Relaxed structures: P63/mmc AgCoO2(0001) on P63/mmc WS2(0001)

4 cells of AgCoO2(0001) on 3 of WS2(0001), with [11-20] along [1-100]; the film is strained by −3.9% and −3.9% in the plane and +1.5% along its normal. The learned potential PET-MAD placed the film on the substrate, for up to three pairs of terminations. DFT then relaxed up to 6 Å on each side of the interface, with the rest of the substrate held and the rest of the film rigid, and the same atoms of each slab alone.

The interface (16 Ag, 16 Co, 32 O, 24 S and 12 W atoms), relaxed in r2SCAN+rVV10:
100
Lattice="0 5.4861 0 -4.7511 -2.7431 0 0 0 61.44" pbc="T T F"
S -4.75 0.913 6.578
S -1.582 0.913 6.578
S -3.166 3.656 6.578
W -3.168 1.827 8.14
W -0.001 1.827 8.14
W -1.584 4.57 8.14
S -3.167 -1.829 9.702
S -1.584 0.914 9.702
S 0 3.657 9.702
S -1.584 -0.914 12.755
S -3.167 1.829 12.755
S 0 1.829 12.755
W -3.167 -1.829 14.317
W -1.584 0.914 14.317
W 0 3.657 14.317
S -1.584 -0.914 15.879
S -3.167 1.829 15.879
S 0 1.829 15.879
S -3.167 -1.829 18.965
S -1.584 0.914 18.965
S 0 3.657 18.965
W -1.584 -0.914 20.526
W -3.167 1.829 20.526
W 0 1.829 20.526
S -3.167 -1.829 22.088
S -1.584 0.914 22.088
S 0 3.657 22.088
S -1.587 -0.911 25.174
S -3.17 1.832 25.152
S -0.003 1.833 25.155
W -3.19 -1.837 26.727
W -4.734 0.907 26.727
W -1.586 0.941 26.727
S -1.587 -0.911 28.25
S -3.17 1.832 28.316
S -0.003 1.832 28.318
Ag -1.589 -0.912 30.549
Ag 0 1.834 30.74
O -3.973 -2.255 32.509
O -3.973 0.435 32.51
O -1.552 1.833 32.509
O -1.582 -0.91 32.575
Co -3.176 -0.91 33.535
Co -0.785 0.471 33.534
Co -3.166 1.833 33.47
Co -0.785 3.196 33.535
O -4.75 -0.91 34.529
O -2.382 0.475 34.517
O -4.735 1.833 34.517
O -2.381 3.192 34.517
Ag -4.749 -0.909 36.639
Ag -2.374 0.462 36.639
Ag -4.749 1.834 36.639
Ag -2.374 3.205 36.639
O -4.746 -0.906 38.758
O -2.371 0.465 38.758
O -4.746 1.837 38.758
O -2.371 3.208 38.758
Co -3.162 -0.906 39.747
Co -0.787 0.465 39.747
Co -3.162 1.837 39.747
Co -0.787 3.208 39.747
O -3.955 -2.278 40.735
O -1.579 -0.906 40.735
O -3.955 0.465 40.735
O -1.579 1.837 40.735
Ag -3.955 -2.274 42.855
Ag -1.579 -0.903 42.855
Ag -3.955 0.469 42.855
Ag -1.579 1.84 42.855
O -3.952 -2.276 44.973
O -1.576 -0.904 44.973
O -3.952 0.467 44.973
O -1.576 1.839 44.973
Co -3.16 -0.906 45.962
Co -0.785 0.466 45.962
Co -3.16 1.837 45.962
Co -0.785 3.209 45.962
O -4.745 -0.906 46.949
O -2.369 0.465 46.949
O -4.745 1.837 46.949
O -2.369 3.208 46.949
Ag -4.749 -0.909 49.069
Ag -2.374 0.462 49.069
Ag -4.749 1.834 49.069
Ag -2.374 3.205 49.069
O -2.355 0.465 51.17
O -0.01 1.836 51.185
O -2.355 3.208 51.17
O -0.01 4.579 51.185
Co -3.163 -0.906 52.136
Co -3.163 1.837 52.136
Co -0.785 0.465 52.188
Co -0.785 3.208 52.188
O -3.927 0.465 53.127
O -3.927 3.208 53.127
O -1.603 -0.906 53.166
O -1.603 1.837 53.166
Ag -2.529 0.48 54.908
Ag -2.529 3.223 54.908

The strained slab of P63/mmc AgCoO2(0001) alone (16 Ag, 16 Co and 32 O atoms), relaxed in r2SCAN+rVV10:
64
Lattice="0 5.4861 0 -4.7511 -2.7431 0 0 0 38.4" pbc="T T F"
Ag -0.134 1.835 7.07
Ag -0.13 4.578 7.07
O -3.983 -2.283 8.862
O -3.983 0.46 8.862
O -1.565 1.831 8.882
O -1.565 4.574 8.882
Co -3.168 -0.912 9.845
Co -3.168 1.831 9.845
Co -0.796 0.46 9.876
Co -0.796 3.203 9.876
O -4.745 -0.912 10.871
O -2.385 0.46 10.858
O -4.745 1.831 10.871
O -2.385 3.203 10.858
Ag -2.378 0.458 12.984
Ag -0.003 1.83 12.984
Ag -2.378 3.201 12.984
Ag -0.003 4.573 12.984
O -2.375 0.462 15.104
O 0 1.833 15.104
O -2.375 3.204 15.104
O 0 4.576 15.104
Co -3.167 -0.91 16.093
Co -0.791 0.462 16.093
Co -3.167 1.833 16.093
Co -0.791 3.205 16.093
O -3.959 -2.282 17.081
O -1.584 -0.91 17.081
O -3.959 0.461 17.081
O -1.584 1.833 17.081
Ag -3.959 -2.278 19.201
Ag -1.583 -0.907 19.201
Ag -3.959 0.465 19.201
Ag -1.583 1.837 19.201
O -3.956 -2.28 21.319
O -1.581 -0.908 21.319
O -3.956 0.464 21.319
O -1.581 1.835 21.319
Co -3.165 -0.909 22.308
Co -0.789 0.462 22.308
Co -3.165 1.834 22.308
Co -0.789 3.205 22.308
O -4.749 -0.91 23.295
O -2.373 0.461 23.295
O -4.749 1.833 23.295
O -2.373 3.204 23.295
Ag -2.378 0.458 25.415
Ag -0.003 1.83 25.415
Ag -2.378 3.201 25.415
Ag -0.003 4.573 25.415
O -2.359 0.461 27.516
O -0.014 1.832 27.531
O -2.359 3.204 27.516
O -0.014 4.575 27.531
Co -3.167 -0.91 28.481
Co -0.789 0.461 28.534
Co -3.167 1.833 28.481
Co -0.789 3.204 28.534
O -1.607 -0.909 29.512
O -3.932 0.462 29.473
O -1.607 1.834 29.512
O -3.932 3.205 29.473
Ag -2.534 0.476 31.253
Ag -2.534 3.219 31.253
